Relaxed crystal structures

BaTiSe3 (P63/mmc), relaxed in r2SCAN+rVV10:
{"group": "P6_3/mmc", "cell": {"a": 7.028, "c": 6.008}, "sites": [["Ba", "2c", "1/3", "2/3", 0.25], ["Ti", "2a", 0, 0, 0], ["Se", "6h", 0.8306, 0.6612, 0.25]]}

BaHfS3 (P63/mmc), relaxed in r2SCAN+rVV10:
{"group": "P6_3/mmc", "cell": {"a": 6.852, "c": 6.143}, "sites": [["Ba", "2c", "1/3", "2/3", 0.25], ["Hf", "2a", 0, 0, 0], ["S", "6h", 0.8306, 0.6612, 0.25]]}

BaZrSe3 (P63/mmc), relaxed in r2SCAN+rVV10:
{"group": "P6_3/mmc", "cell": {"a": 7.161, "c": 6.389}, "sites": [["Ba", "2c", "1/3", "2/3", 0.25], ["Zr", "2a", 0, 0, 0], ["Se", "6h", 0.8268, 0.6536, 0.25]]}

SnAsSe3 (R3m), relaxed in r2SCAN+rVV10:
{"group": "R3m", "cell": {"a": 3.861, "c": 28.338}, "sites": [["Sn", "3a", 0, 0, 0], ["As", "3a", 0, 0, 0.2052], ["Se", "3a", 0, 0, 0.3881], ["Se", "3a", 0, 0, 0.5996], ["Se", "3a", 0, 0, 0.8218]]}

KNbSe3 (P21/c), relaxed in r2SCAN+rVV10:
{"group": "P2_1/c", "cell": {"a": 6.992, "b": 13.041, "c": 6.386, "beta": 102.69}, "sites": [["K", "4e", 0.2577, 0.0587, 0.267], ["Nb", "4e", 0.2567, 0.7109, 0.4192], ["Se", "4e", 0.0007, 0.6953, 0.6619], ["Se", "4e", 0.2491, 0.5474, 0.2635], ["Se", "4e", 0.4791, 0.2005, 0.7141]]}

RbNbSe3 (Cmc21), relaxed in r2SCAN+rVV10:
{"group": "Cmc2_1", "cell": {"a": 7.359, "b": 12.558, "c": 6.131}, "sites": [["Rb", "4a", 0, 0.1572, 0], ["Nb", "4a", 0, 0.4694, 0.2246], ["Se", "4a", 0, 0.3398, 0.5291], ["Se", "8b", 0.2453, 0.4109, -0.0094]]}

PdSnSe3 (C2/m), relaxed in r2SCAN+rVV10:
{"group": "C2/m", "cell": {"a": 15.346, "b": 3.754, "c": 9.606, "beta": 107.01}, "sites": [["Pd", "4i", 0.1212, 0, 0.4732], ["Sn", "4i", 0.4132, 0, 0.1876], ["Se", "4i", 0.1328, 0, 0.9952], ["Se", "4i", 0.3135, 0, 0.3605], ["Se", "4i", 0.4131, 0, 0.701]]}

KTaSe3 (P63mc), relaxed in r2SCAN+rVV10:
{"group": "P6_3mc", "cell": {"a": 7.238, "c": 6.094}, "sites": [["K", "2b", "1/3", "2/3", 0], ["Ta", "2a", 0, 0, 0.201], ["Se", "6c", 0.167, 0.833, 0.4899]]}

LiTaSe3 (C2), relaxed in r2SCAN+rVV10:
{"group": "C2", "cell": {"a": 16.423, "b": 3.584, "c": 7.955, "beta": 104.78}, "sites": [["Li", "2a", 0, -0.0029, 0], ["Li", "2b", 0, 0, 0.5], ["Ta", "4c", 0.1502, 0.4711, 0.817], ["Se", "4c", 0.0009, 0.4951, 0.2496], ["Se", "4c", 0.1756, 0.9972, 0.6095], ["Se", "4c", 0.1713, 0.0045, 0.066]]}

TaNbSe3 (P21/m), relaxed in r2SCAN+rVV10:
{"group": "P2_1/m", "cell": {"a": 6.556, "b": 3.441, "c": 9.215, "beta": 103.98}, "sites": [["Ta", "2e", 0.1141, 0.25, 0.1349], ["Nb", "2e", 0.3236, 0.25, 0.5038], ["Se", "2e", 0.5226, 0.25, 0.2944], ["Se", "2e", 0.7281, 0.25, 0.0125], ["Se", "2e", 0.9691, 0.25, 0.6602]]}
